Relaxed point defects in SnSi2N4 (R-3)

Each is one defect in a periodic cell, named by the atoms that it adds and removes. Nearby atoms may have rearranged, and its site needn't be the most stable one. Unless it was free, the lattice is the bulk crystal's, which may come from another functional.

One interstitial Sn atom (N48Si24Sn13, charge +3, atomic moments summing to 0.8 μB), relaxed in r2SCAN:
85
Lattice="6.9297 4.0009 -6.1394 -6.9297 4.0009 -6.1394 0 8.0018 6.1394" pbc="T T T"
N -1.9 6.493 -9.915
Si -1.52 5.731 -8.396
Si 2.763 7.907 -8.396
Si -1.262 10.53 -8.396
N 0.171 5.522 -8.192
N -2.286 9.169 -8.191
N 2.098 9.476 -8.191
N -2.131 6.628 -7.072
N 2.291 6.931 -7.071
N -0.181 10.612 -7.072
Si 1.256 5.574 -6.868
Si -2.787 8.203 -6.868
Si 1.511 10.392 -6.869
N 4.656 5.321 -5.551
N -4.706 5.386 -5.551
N 0.031 13.461 -5.551
N 0.403 5.627 -5.352
N -2.313 8.915 -5.352
N 1.89 9.626 -5.353
Si -4.098 3.769 -5.304
N -2.366 3.886 -5.321
Sn -1.634 5.788 -5.316
Si 5.752 6.657 -5.305
Sn 2.77 7.782 -5.317
N 4.783 8.098 -5.323
Sn -1.156 10.599 -5.318
N -2.438 12.184 -5.323
Si -1.673 13.743 -5.305
N -4.636 3.197 -3.776
N 2.149 4.023 -3.806
Sn 4.16 4.339 -3.814
Si 1.166 5.457 -3.821
Sn -5.308 6.307 -3.814
N 6.516 6.48 -3.776
N -4.577 8.206 -3.809
Si -2.843 8.34 -3.821
Si 1.658 10.37 -3.82
N 2.409 11.938 -3.806
Sn 1.129 13.52 -3.814
N -2.237 6.723 -3.583
N 2.262 6.793 -3.584
N -0.046 10.654 -3.584
N 0.03 5.38 -2.489
N -2.341 9.361 -2.489
N 2.291 9.426 -2.487
N 1.84 1.571 -2.28
N -2.47 4.222 -2.268
Si -1.678 5.755 -2.259
Si 2.82 7.759 -2.258
N 4.543 7.839 -2.268
Si -1.163 10.654 -2.259
N -2.096 12.106 -2.268
N 4.687 12.898 -2.28
Sn -1.197 2.688 -2.201
Sn 5.235 9.706 -2.2
Sn -4.06 11.773 -2.2
Sn 1.17 5.454 -0.775
Sn -2.848 8.336 -0.775
Sn 1.656 10.377 -0.772
Si 1.659 2.36 -0.73
N 2.44 3.9 -0.729
N -1.871 6.525 -0.715
N 2.25 7.206 -0.714
N -4.829 8.017 -0.73
Si -5.772 9.463 -0.732
N -0.4 10.437 -0.715
N 2.37 12.253 -0.729
Si 4.094 12.346 -0.73
N -0.046 2.73 -0.497
N 4.627 10.685 -0.497
N -4.6 10.755 -0.497
Si -1.586 5.691 0.77
Si 2.831 7.87 0.771
Si -1.264 10.606 0.771
N 0.156 5.668 1.018
N -2.154 9.108 1.019
N 1.979 9.39 1.02
Sn -0.007 8.054 1.847
N -2.042 6.693 2.153
N 2.191 6.973 2.153
N -0.169 10.5 2.152
Si 1.263 5.488 2.378
Si -2.865 8.24 2.378
Si 1.582 10.441 2.378
N 0.381 5.699 3.859

One interstitial Sn atom (N48Si24Sn13, charge +1, atomic moments summing to 0.5 μB), relaxed in r2SCAN:
85
Lattice="6.9297 4.0009 -6.1394 -6.9297 4.0009 -6.1394 0 8.0018 6.1394" pbc="T T T"
Si -1.518 5.689 -8.428
Si 2.764 7.838 -8.428
Si -1.238 10.472 -8.427
N 0.172 5.441 -8.222
N -2.296 9.131 -8.222
N 2.133 9.425 -8.223
N -2.093 6.604 -7.094
N 2.257 6.882 -7.094
N -0.157 10.512 -7.094
Si 1.26 5.494 -6.897
Si -2.795 8.162 -6.896
Si 1.543 10.342 -6.897
N 4.63 5.269 -5.582
N -4.676 5.356 -5.582
N 0.052 13.369 -5.582
N -2.365 3.823 -5.352
N 0.419 5.545 -5.372
N 4.8 8.038 -5.353
N -2.33 8.866 -5.372
N 1.92 9.588 -5.373
N -2.432 12.137 -5.353
Si -4.088 3.72 -5.346
Sn -1.634 5.705 -5.347
Si 5.752 6.597 -5.346
Sn 2.805 7.729 -5.347
Sn -1.165 10.565 -5.348
Si -1.659 13.681 -5.346
Si 1.199 5.311 -3.855
Si -2.924 8.309 -3.856
Si 1.732 10.379 -3.855
N -4.671 3.177 -3.813
N 2.164 3.908 -3.821
Sn 4.158 4.266 -3.844
Sn -5.311 6.266 -3.845
N 6.514 6.365 -3.813
N -4.622 8.172 -3.823
N 2.463 11.917 -3.82
Sn 1.157 13.466 -3.845
N -1.837 14.457 -3.813
N -2.269 6.656 -3.588
N 2.309 6.7 -3.589
N -0.027 10.639 -3.588
Sn 0.001 7.999 -3.054
N 0.031 5.362 -2.529
N -2.303 9.297 -2.528
N 2.271 9.342 -2.529
N 1.84 1.541 -2.303
Sn -1.153 2.531 -2.27
N -2.458 4.081 -2.296
Si -1.729 5.619 -2.261
Si 2.929 7.688 -2.261
N 4.626 7.827 -2.293
N -6.509 9.634 -2.303
Sn 5.315 9.732 -2.27
Si -1.194 10.688 -2.261
Sn -4.154 11.732 -2.27
N -2.161 12.09 -2.295
N 4.675 12.82 -2.302
Si 1.663 2.317 -0.77
N 2.437 3.861 -0.762
Sn 1.17 5.433 -0.769
N -4.796 7.96 -0.763
Sn -2.8 8.27 -0.769
Si -5.748 9.401 -0.77
Sn 1.639 10.293 -0.77
N 2.369 12.175 -0.763
Si 4.092 12.278 -0.769
N -1.917 6.409 -0.743
N 2.335 7.131 -0.744
N -0.414 10.455 -0.744
N -0.048 2.633 -0.534
N 4.677 10.64 -0.534
N -4.623 10.727 -0.534
Si -1.54 5.656 0.781
Si 2.8 7.836 0.78
Si -1.256 10.505 0.781
N 0.161 5.486 0.978
N -2.254 9.117 0.979
N 2.098 9.394 0.978
N -2.128 6.573 2.107
N 2.3 6.868 2.106
N -0.168 10.556 2.107
Si 1.242 5.527 2.311
Si -2.759 8.16 2.312
Si 1.522 10.309 2.312

N in place of one Si atom (N49Si23Sn12, charge +1), loosely relaxed in r2SCAN:
84
Lattice="6.9297 4.0009 -6.1394 -6.9297 4.0009 -6.1394 0 8.0018 6.1394" pbc="T T T"
Si -1.54 5.734 -8.452
Si 2.843 7.849 -8.488
Si -1.24 10.501 -8.476
N 0.16 5.547 -8.278
N -2.252 9.142 -8.263
N 2.078 9.372 -8.321
N 2.277 6.867 -7.188
N -2.127 6.634 -7.141
N -0.164 10.585 -7.134
Si 1.177 5.531 -6.89
Si -2.777 8.213 -6.926
Si 1.518 10.284 -6.948
N 4.611 5.29 -5.602
N -4.438 5.598 -5.613
N 0.023 13.393 -5.577
Sn -2.08 5.639 -5.379
N 0.228 5.577 -5.414
Si 5.771 6.593 -5.366
Sn 2.83 7.7 -5.396
N 4.823 8.034 -5.406
N -2.285 8.867 -5.384
N 1.841 9.509 -5.422
Sn -1.172 10.576 -5.374
N -2.433 12.155 -5.365
N -2.566 3.574 -5.342
Si -1.706 13.713 -5.348
N -4.487 3.003 -4.056
N 2.075 3.974 -3.885
Sn 4.066 4.309 -3.86
Si 1.086 5.41 -3.905
Sn -5.264 6.343 -3.934
Si 1.669 10.274 -3.878
N 2.478 11.811 -3.858
Sn 1.109 13.271 -3.856
N 6.545 6.409 -3.842
N -4.552 8.242 -3.768
Si -2.833 8.313 -3.84
N -1.908 14.485 -3.831
N 2.277 6.721 -3.656
N -2.278 6.663 -3.583
N -0.035 10.717 -3.632
N 0.046 5.395 -2.511
N -2.257 9.284 -2.504
N 2.205 9.331 -2.532
N -2.412 4.115 -2.375
N 1.875 1.611 -2.295
Sn -1.136 2.532 -2.257
Si -1.649 5.674 -2.304
Si 2.846 7.715 -2.306
N 4.584 7.829 -2.326
Si -1.166 10.633 -2.278
N 4.642 12.836 -2.326
Sn 5.35 9.706 -2.236
N -6.411 9.761 -2.213
Sn -4.106 11.816 -2.176
N -2.111 12.091 -2.233
N 2.451 3.994 -0.855
Si 1.73 2.433 -0.76
Sn 1.153 5.518 -0.781
N -4.771 7.912 -0.753
Sn -2.755 8.195 -0.816
Sn 1.652 10.299 -0.791
N 2.316 12.212 -0.783
Si 4.049 12.306 -0.789
N -1.845 6.389 -0.743
N 2.301 7.201 -0.739
Si -5.743 9.321 -0.692
N -0.409 10.416 -0.743
N 4.647 10.66 -0.55
N -0.015 2.618 -0.538
N -4.419 10.633 -0.261
Si -1.491 5.638 0.794
Si 2.797 7.88 0.794
Si -1.237 10.351 0.764
N -3.871 11.133 0.889
N 0.21 5.502 1.027
N -2.196 8.969 0.957
N 2.1 9.437 0.976
N -2.098 6.516 2.138
N -0.198 10.53 2.098
N 2.329 6.953 2.172
Si -2.748 8.087 2.313
Si 1.512 10.355 2.295
Si 1.316 5.583 2.351

N in place of one Si atom (N49Si23Sn12, charge -1), loosely relaxed in r2SCAN:
84
Lattice="6.9297 4.0009 -6.1394 -6.9297 4.0009 -6.1394 0 8.0018 6.1394" pbc="T T T"
Si 2.796 7.847 -8.544
Si -1.236 10.497 -8.47
Si -1.536 5.7 -8.442
N 0.16 5.49 -8.268
N -2.239 9.131 -8.266
N 2.086 9.396 -8.286
N 2.262 6.886 -7.186
N -2.131 6.621 -7.14
N -0.169 10.566 -7.127
Si 1.183 5.534 -6.886
Si -2.768 8.202 -6.923
Si 1.521 10.306 -6.938
N 4.636 5.28 -5.605
N -4.463 5.606 -5.647
N 0.047 13.355 -5.566
Sn -2.203 5.525 -5.404
N 0.258 5.592 -5.418
Si 5.773 6.602 -5.369
Sn 2.805 7.721 -5.406
N 4.811 8.03 -5.405
N -2.282 8.875 -5.388
N 1.843 9.538 -5.406
Sn -1.161 10.584 -5.358
N -2.431 12.158 -5.367
Si -1.664 13.701 -5.343
N -4.64 3.178 -4.007
N 4.791 10.474 -3.991
N 2.096 4.004 -3.893
Sn 4.091 4.294 -3.861
Si 1.089 5.432 -3.917
Sn -5.249 6.296 -3.929
Si -2.832 8.293 -3.852
Si 1.669 10.321 -3.871
N 2.475 11.86 -3.869
N 6.547 6.418 -3.842
N -4.558 8.231 -3.798
Sn 1.19 13.429 -3.844
N -1.88 14.477 -3.827
N -2.305 6.637 -3.614
N 2.269 6.753 -3.647
N -0.044 10.671 -3.618
N 0.037 5.411 -2.521
N -2.238 9.251 -2.516
N 2.229 9.364 -2.53
N -2.437 4.116 -2.374
N 1.892 1.663 -2.313
Sn -1.148 2.553 -2.281
Si -1.673 5.674 -2.319
Si 2.843 7.739 -2.302
N 4.582 7.82 -2.314
Si -1.183 10.631 -2.277
N 4.671 12.821 -2.333
N -6.428 9.715 -2.231
Sn 5.362 9.69 -2.234
N -2.146 12.076 -2.238
Sn -4.175 11.822 -2.086
N 2.451 4.025 -0.861
Si 1.725 2.463 -0.78
Sn 1.145 5.541 -0.789
N -1.866 6.387 -0.755
N -4.781 7.915 -0.754
Sn -2.779 8.217 -0.813
Sn 1.648 10.314 -0.793
N 2.343 12.217 -0.785
Si 4.073 12.298 -0.794
N 2.288 7.233 -0.732
Si -5.7 9.371 -0.693
N -0.401 10.419 -0.747
N -0.023 2.643 -0.55
N 4.682 10.659 -0.544
N -4.493 10.656 -0.336
Si -1.506 5.641 0.783
Si 2.796 7.893 0.818
Si -1.217 10.325 0.776
N -2.044 8.856 0.95
N -3.809 10.887 0.937
N -2.557 11.439 0.864
N 0.199 5.518 1.017
N 2.124 9.465 0.977
N -0.167 10.542 2.099
N 2.311 6.972 2.19
Si 1.316 5.582 2.347
Si -2.737 8.072 2.302
Si 1.534 10.385 2.297

N in place of one Si atom (N49Si23Sn12, charge -3), loosely relaxed in r2SCAN:
84
Lattice="6.9297 4.0009 -6.1394 -6.9297 4.0009 -6.1394 0 8.0018 6.1394" pbc="T T T"
N 2.364 7.12 -9.811
Si -1.519 5.722 -8.463
Si -1.264 10.52 -8.479
N 0.178 5.537 -8.266
Si 2.79 7.888 -8.318
N -2.279 9.16 -8.293
N 1.992 9.381 -8.241
N -2.166 6.647 -7.214
N -0.233 10.546 -7.109
N 2.269 6.913 -7.027
Si -2.788 8.194 -6.961
Si 1.195 5.567 -6.864
Si 1.45 10.274 -6.901
N 0.077 13.475 -5.669
N 4.652 5.307 -5.623
N -4.561 5.526 -5.636
Sn -2.255 5.381 -5.473
N 0.341 5.626 -5.403
Si 5.78 6.65 -5.378
N 4.814 8.084 -5.354
N -2.301 8.87 -5.427
N 1.798 9.523 -5.371
N -2.429 12.18 -5.412
Si -1.641 13.727 -5.41
Sn 2.816 7.744 -5.296
Sn -1.201 10.574 -5.343
N -2.465 3.262 -4.6
N 4.706 10.522 -4.039
N 2.121 4.004 -3.856
Sn 4.119 4.297 -3.889
Si 1.095 5.435 -3.913
Sn -5.221 6.296 -3.9
Si -2.824 8.272 -3.888
Si 1.677 10.369 -3.876
N 2.457 11.912 -3.895
Sn 1.155 13.476 -3.903
N -1.84 14.488 -3.879
N 6.542 6.438 -3.841
N -4.567 8.255 -3.82
N -2.396 6.603 -3.645
N 2.253 6.756 -3.587
N -0.027 10.741 -3.639
N -2.124 9.227 -2.613
N -0.004 5.417 -2.542
N 2.218 9.398 -2.525
N 1.932 1.614 -2.303
Sn -1.181 2.645 -2.325
Si -1.726 5.75 -2.298
Si 2.813 7.758 -2.285
N 4.537 7.831 -2.316
Sn 5.263 9.711 -2.313
Si -1.163 10.648 -2.307
N -2.123 12.09 -2.326
Sn -4.132 11.759 -2.191
N -2.465 4.187 -2.121
Sn -2.942 8.448 -0.856
Si -5.724 9.338 -0.89
N -4.334 10.302 -0.884
Si 1.701 2.424 -0.776
N 2.425 4 -0.848
Sn 1.125 5.528 -0.826
N -1.936 6.521 -0.782
N -4.876 7.841 -0.762
Sn 1.646 10.37 -0.789
N 2.359 12.251 -0.811
Si 4.086 12.338 -0.831
N 2.251 7.245 -0.746
N -0.408 10.493 -0.747
N -0.041 2.674 -0.582
N 4.663 10.686 -0.589
Si -1.559 5.735 0.72
Si 2.788 7.907 0.773
Si -1.155 10.305 0.814
N 0.155 5.561 0.945
N -1.919 8.796 0.87
N 2.168 9.498 0.957
N -3.58 10.581 1.643
N 2.272 6.972 2.096
N -0.084 10.49 2.125
Si -2.755 8.167 2.24
Si 1.264 5.583 2.276
Si 1.595 10.372 2.32
N 0.351 5.599 3.764
N -2.247 8.87 3.776

N in place of one Si atom (N49Si23Sn12, charge -5), loosely relaxed in r2SCAN:
84
Lattice="6.9297 4.0009 -6.1394 -6.9297 4.0009 -6.1394 0 8.0018 6.1394" pbc="T T T"
N -1.999 6.483 -9.947
N -0.329 10.399 -9.927
N 2.36 6.747 -8.958
Si -1.584 5.615 -8.47
Si -1.199 10.502 -8.425
N -2.121 9.071 -8.181
N 1.885 7.012 -7.634
N -2.101 6.54 -7.1
N -0.184 10.6 -7.048
Si 1.116 5.617 -6.935
Si -2.721 8.122 -6.896
Sn 3.178 8.312 -6.716
Si 1.489 10.58 -6.731
N -0.478 13.729 -6.3
N 4.72 5.23 -5.588
N -4.509 5.486 -5.648
N 0.418 5.791 -5.35
N 4.846 8.066 -5.391
N -2.255 8.8 -5.356
N 1.885 9.559 -5.398
Si -4.113 3.838 -5.324
N -2.367 3.752 -5.334
Sn -1.632 5.654 -5.337
Si 5.8 6.612 -5.328
Sn -1.218 10.574 -5.306
N -2.484 12.154 -5.315
N -4.526 10.769 -4.088
N 2.041 3.875 -3.943
Si 1.253 5.439 -3.871
N -4.519 8.006 -3.864
N -4.863 3.812 -3.783
Sn 3.984 4.454 -3.801
Si -2.828 8.208 -3.817
Si 1.692 10.155 -3.819
Sn 1.144 13.271 -3.818
Sn -5.166 5.948 -3.664
N -2.133 6.634 -3.594
N -0.069 10.511 -3.595
N 2.522 11.642 -3.571
N 2.586 6.398 -3.484
N 0.13 5.479 -2.537
N 2.12 9.143 -2.503
N -2.328 9.208 -2.454
Si 2.933 7.61 -2.351
N -6.321 9.643 -2.425
N 1.85 1.539 -2.337
N 4.648 7.827 -2.287
Sn -4.199 11.688 -2.315
N -2.202 11.983 -2.32
Sn -1.217 2.547 -2.238
Si -1.556 5.71 -2.237
Si -1.185 10.565 -2.232
N 4.722 12.759 -2.228
N -2.288 4.201 -2.121
Sn 5.462 9.695 -2.071
N 0.023 13.211 -2.006
N -4.449 5.943 -1.77
N 2.506 3.881 -0.887
Si 1.709 2.344 -0.792
Sn 1.253 5.454 -0.844
Si -5.84 9.601 -0.756
Sn 1.796 10.343 -0.797
N -1.747 6.491 -0.663
N 2.409 7.1 -0.749
Sn -2.92 8.194 -0.734
N -0.392 10.34 -0.712
Si 3.977 12.325 -0.732
N 2.264 12.364 -0.713
N 0.002 2.581 -0.535
N 4.096 10.593 -0.522
N -4.705 10.881 -0.509
N -4.928 8.199 -0.419
Si 2.772 7.808 0.76
Si 5.035 9.774 0.755
Si -1.291 10.4 0.786
N 0.298 5.399 0.937
Si -1.395 5.644 0.854
N -2.342 9.047 1.042
N 1.96 9.301 0.975
N -0.237 10.482 2.134
N -1.919 6.545 2.216
Si 1.398 5.378 2.252
Si 1.46 10.278 2.283
Si -2.757 8.033 2.407

N in place of one Si atom (N49Si23Sn12, charge -7), loosely relaxed in r2SCAN:
84
Lattice="6.9297 4.0009 -6.1394 -6.9297 4.0009 -6.1394 0 8.0018 6.1394" pbc="T T T"
N 2.253 7.136 -9.711
Si -1.241 10.446 -8.54
Si -1.451 5.681 -8.426
N -2.135 9.045 -8.3
N 1.995 9.426 -8.268
N 0.244 5.455 -8.17
Si 2.776 7.917 -8.246
N -0.254 10.619 -7.166
N -2.07 6.589 -7.142
Si -2.627 8.171 -6.956
Si 1.398 10.313 -6.96
N 2.232 7.046 -6.901
Si 1.266 5.619 -6.757
N 2.439 4.368 -6.703
N 5.129 5.626 -6.369
N 0.089 13.436 -5.654
N -4.549 5.528 -5.642
N 1.593 9.557 -5.474
Sn -2.131 5.35 -5.418
N -2.187 8.849 -5.398
Sn -1.173 10.612 -5.357
N -2.456 12.196 -5.441
Si -1.633 13.735 -5.362
N 0.314 5.637 -5.345
N 4.841 8.162 -5.342
Sn 2.802 7.9 -5.108
N -2.62 3.227 -4.576
Sn 4.022 4.329 -4.013
Si 1.077 5.355 -3.866
Sn -5.192 6.317 -3.927
N 6.578 6.472 -3.907
N -4.567 8.297 -3.854
Si -2.815 8.292 -3.888
Si 1.618 10.272 -3.891
N 2.389 11.814 -3.941
Sn 1.149 13.421 -3.857
N -1.743 14.399 -3.807
N 1.954 3.896 -3.645
N 2.38 6.485 -3.599
N -2.429 6.623 -3.623
N -0.062 10.686 -3.573
N 2.515 9.038 -3.17
N -2.142 9.228 -2.595
N -0.027 5.554 -2.532
N 4.51 12.771 -2.474
Si -1.737 5.752 -2.286
Si 2.852 7.6 -2.349
N 4.571 7.72 -2.312
Sn 5.173 9.645 -2.306
N -2.12 12.075 -2.291
N 1.846 1.57 -2.225
Si -1.176 10.633 -2.214
Sn -4.121 11.787 -2.203
Sn -1.292 2.504 -2.114
N -2.472 4.194 -2.13
Sn -2.981 8.453 -0.88
Si -5.75 9.349 -0.911
N -4.367 10.308 -0.944
Sn 1.631 10.415 -0.85
Si 1.798 2.506 -0.757
N 2.615 4.02 -0.818
Sn 1.13 5.38 -0.834
N -1.971 6.539 -0.781
N 2.234 7.219 -0.783
N -4.898 7.86 -0.83
Si 4.139 12.376 -0.817
N 0.193 3.183 -0.569
N -0.559 10.531 -0.613
N 4.72 10.701 -0.568
Si -1.024 2.822 0.667
Si -1.527 5.782 0.713
Si 2.737 7.949 0.735
N 0.182 5.68 0.94
N -2.089 8.794 0.868
Si -1.296 10.279 0.9
N 2.074 9.496 1.03
N -3.776 10.656 1.599
N -2.149 6.527 2.095
N 2.302 6.986 2.091
Si -2.838 8.067 2.21
N -0.252 10.384 2.243
Si 1.255 5.631 2.278
Si 1.446 10.309 2.385
N 0.309 5.613 3.753

N in place of one Si atom (N49Si23Sn12, charge -2, atomic moments summing to 0.7 μB), loosely relaxed in r2SCAN:
84
Lattice="6.9297 4.0009 -6.1394 -6.9297 4.0009 -6.1394 0 8.0018 6.1394" pbc="T T T"
Si -1.517 5.704 -8.462
Si -1.269 10.491 -8.472
N 0.187 5.561 -8.306
Si 2.798 7.889 -8.337
N -2.258 9.109 -8.285
N 2.02 9.389 -8.232
N -2.133 6.599 -7.144
N -0.238 10.528 -7.105
N 2.237 6.914 -7.04
Si 1.162 5.556 -6.88
Si -2.775 8.18 -6.939
Si 1.45 10.271 -6.895
N 0.06 13.484 -5.653
N 4.645 5.3 -5.614
N -4.475 5.571 -5.621
Sn -2.223 5.511 -5.392
N 0.21 5.547 -5.421
Si 5.784 6.632 -5.364
N 4.82 8.07 -5.379
N -2.294 8.855 -5.409
N 1.806 9.529 -5.364
N -2.437 12.166 -5.4
Si -1.662 13.72 -5.392
Sn 2.821 7.752 -5.31
Sn -1.196 10.572 -5.333
N -2.408 3.474 -4.954
N 4.719 10.519 -4.036
N 2.089 3.999 -3.878
Sn 4.088 4.292 -3.889
Si 1.047 5.411 -3.921
Sn -5.232 6.29 -3.889
Si -2.831 8.291 -3.863
Si 1.68 10.388 -3.874
N 2.469 11.94 -3.897
Sn 1.207 13.542 -3.93
N -1.883 14.474 -3.856
N -4.508 3.229 -3.761
N 6.546 6.419 -3.831
N -4.569 8.244 -3.803
N -2.353 6.62 -3.625
N 2.205 6.746 -3.623
N -0.028 10.737 -3.632
N -2.138 9.235 -2.587
N -0.008 5.4 -2.527
N 2.233 9.402 -2.533
N 1.949 1.61 -2.297
Sn -1.15 2.605 -2.28
Si -1.717 5.735 -2.272
Si 2.789 7.742 -2.306
N 4.518 7.792 -2.342
Sn 5.238 9.682 -2.303
Si -1.15 10.64 -2.29
N -2.119 12.081 -2.25
N -2.445 4.157 -2.203
Sn -4.138 11.739 -2.183
N 2.443 3.994 -0.863
Si -5.754 9.33 -0.886
N -4.371 10.299 -0.861
Si 1.732 2.418 -0.772
Sn 1.136 5.519 -0.822
N -1.952 6.512 -0.77
N 2.245 7.24 -0.755
N -4.894 7.841 -0.75
Sn -2.965 8.455 -0.828
Sn 1.675 10.354 -0.786
N 2.341 12.258 -0.789
Si 4.072 12.333 -0.82
N -0.374 10.494 -0.746
N 4.629 10.67 -0.58
N -0.012 2.641 -0.549
Si -1.555 5.726 0.724
Si 2.779 7.892 0.777
Si -1.133 10.324 0.798
N 0.158 5.539 0.943
N -1.94 8.842 0.891
N 2.152 9.479 0.967
N -3.503 10.744 1.558
N 2.271 6.954 2.104
N -0.105 10.476 2.147
Si 1.253 5.57 2.285
Si -2.735 8.155 2.25
Si 1.58 10.356 2.325
N 0.328 5.576 3.766
N -2.257 8.864 3.789

N in place of one Si atom (N49Si23Sn12, charge -4, atomic moments summing to 0.7 μB), loosely relaxed in r2SCAN:
84
Lattice="6.9297 4.0009 -6.1394 -6.9297 4.0009 -6.1394 0 8.0018 6.1394" pbc="T T T"
N -0.327 10.396 -9.93
N 2.205 6.799 -8.946
Si -1.589 5.619 -8.468
Si -1.201 10.493 -8.424
N -2.113 9.058 -8.182
N 1.922 7.02 -7.596
N -2.115 6.524 -7.09
N -0.185 10.603 -7.048
Si 1.121 5.594 -6.928
Si -2.719 8.114 -6.898
Sn 3.209 8.378 -6.725
Si 1.482 10.588 -6.731
N -0.47 13.714 -6.288
N 4.723 5.229 -5.592
N -4.545 5.465 -5.617
N 0.423 5.783 -5.354
N 4.832 8.059 -5.396
N -2.244 8.794 -5.36
N 1.9 9.549 -5.411
Si -4.104 3.825 -5.328
N -2.369 3.755 -5.324
Sn -1.621 5.654 -5.332
Si 5.794 6.607 -5.329
Sn -1.231 10.573 -5.313
N -2.487 12.158 -5.318
N -4.529 10.782 -4.084
N 2.044 3.872 -3.939
Si 1.25 5.431 -3.868
N -4.514 8.039 -3.869
Sn 3.985 4.452 -3.802
Si -2.817 8.213 -3.823
Si 1.701 10.133 -3.822
Sn 1.118 13.167 -3.835
N -1.997 14.479 -3.812
N -4.779 3.824 -3.706
Sn -5.165 6.029 -3.674
N -2.145 6.628 -3.595
N -0.054 10.541 -3.612
N 2.534 11.621 -3.572
N 2.588 6.387 -3.488
N 0.128 5.469 -2.533
N 2.112 9.124 -2.504
N -2.313 9.205 -2.46
Si 2.933 7.597 -2.35
N -6.334 9.646 -2.423
N 1.853 1.537 -2.329
N 4.648 7.819 -2.289
Sn -4.189 11.694 -2.314
N -2.192 11.981 -2.32
Sn -1.182 2.549 -2.233
Si -1.559 5.7 -2.247
Si -1.176 10.565 -2.238
N 4.691 12.802 -2.244
N -2.297 4.181 -2.145
Sn 5.451 9.688 -2.068
N 0.031 13.241 -2.015
N -4.461 5.963 -1.787
N 2.506 3.874 -0.872
Si 1.711 2.339 -0.786
Sn 1.252 5.447 -0.84
Si -5.842 9.6 -0.764
Sn 1.793 10.334 -0.804
N -1.781 6.467 -0.668
N 2.412 7.089 -0.748
Sn -2.918 8.197 -0.738
N -0.389 10.35 -0.715
Si 3.986 12.332 -0.741
N 2.272 12.355 -0.711
N 0.006 2.587 -0.526
N 4.105 10.599 -0.545
N -4.707 10.879 -0.501
N -4.927 8.203 -0.404
Si 5.029 9.778 0.746
Si 2.77 7.811 0.756
Si -1.282 10.403 0.787
N 0.289 5.401 0.937
Si -1.401 5.642 0.857
N -2.342 9.053 1.035
N 1.965 9.305 0.971
N -0.229 10.479 2.134
N -1.915 6.546 2.218
Si 1.389 5.403 2.25
Si 1.468 10.276 2.283
Si -2.747 8.037 2.401

N in place of one Si atom (N49Si23Sn12, charge -6, atomic moments summing to 0.7 μB), loosely relaxed in r2SCAN:
84
Lattice="6.9297 4.0009 -6.1394 -6.9297 4.0009 -6.1394 0 8.0018 6.1394" pbc="T T T"
Si -1.248 10.423 -8.534
Si -1.461 5.658 -8.432
Si 2.768 7.91 -8.261
N -2.109 9 -8.291
N 1.994 9.42 -8.268
N 0.244 5.488 -8.209
N -0.262 10.616 -7.164
N -2.062 6.544 -7.099
Si 1.392 10.311 -6.962
N 2.182 7.041 -6.916
Si -2.617 8.16 -6.938
Si 1.216 5.605 -6.761
N 2.409 4.38 -6.66
N 5.112 5.62 -6.351
N -4.451 5.568 -5.616
N 0.07 13.44 -5.639
N 1.591 9.564 -5.474
Sn -2.169 5.471 -5.355
N 0.176 5.526 -5.351
N 4.842 8.158 -5.357
N -2.173 8.831 -5.381
N -2.462 12.178 -5.438
Si -1.658 13.727 -5.354
Sn -1.164 10.608 -5.348
Sn 2.799 7.908 -5.125
N -2.501 3.463 -4.88
Sn 4.008 4.317 -4.005
N 2.401 11.849 -3.973
Si 1.03 5.318 -3.863
Sn -5.209 6.324 -3.915
N 6.576 6.453 -3.901
Si -2.816 8.303 -3.869
Si 1.632 10.293 -3.896
Sn 1.185 13.477 -3.876
N -4.564 8.29 -3.842
N -1.798 14.384 -3.794
N -4.583 3.201 -3.665
N 1.94 3.885 -3.647
N 2.3 6.497 -3.635
N -2.401 6.619 -3.607
N -0.053 10.685 -3.566
N 2.538 9.052 -3.184
N -2.148 9.227 -2.57
N -0.043 5.516 -2.51
N 4.481 12.784 -2.458
Si 2.825 7.593 -2.372
Si -1.741 5.731 -2.253
N 4.549 7.686 -2.336
Sn 5.138 9.627 -2.312
N 1.876 1.557 -2.212
N -2.474 4.162 -2.188
Si -1.155 10.622 -2.204
Sn -4.124 11.756 -2.197
N -2.118 12.056 -2.23
Sn -1.272 2.476 -2.085
Sn -3.003 8.469 -0.85
Si -5.784 9.34 -0.91
N -4.408 10.314 -0.896
Si 1.831 2.498 -0.754
N 2.629 4.016 -0.824
Sn 1.141 5.373 -0.828
N -1.995 6.535 -0.769
N 2.222 7.213 -0.794
N -4.913 7.86 -0.843
Sn 1.67 10.407 -0.849
Si 4.115 12.377 -0.804
N -0.495 10.543 -0.621
N 4.695 10.695 -0.564
N 0.22 3.137 -0.535
Si -1.026 2.81 0.679
Si -1.527 5.781 0.719
Si 2.731 7.934 0.735
N 0.182 5.663 0.937
N -2.075 8.848 0.877
Si -1.232 10.304 0.885
N 2.074 9.481 1.035
N -3.626 10.769 1.566
N -2.137 6.548 2.093
N 2.299 6.969 2.096
Si -2.82 8.091 2.211
Si 1.244 5.619 2.284
N -0.246 10.351 2.27
Si 1.453 10.285 2.398
N 0.285 5.599 3.752
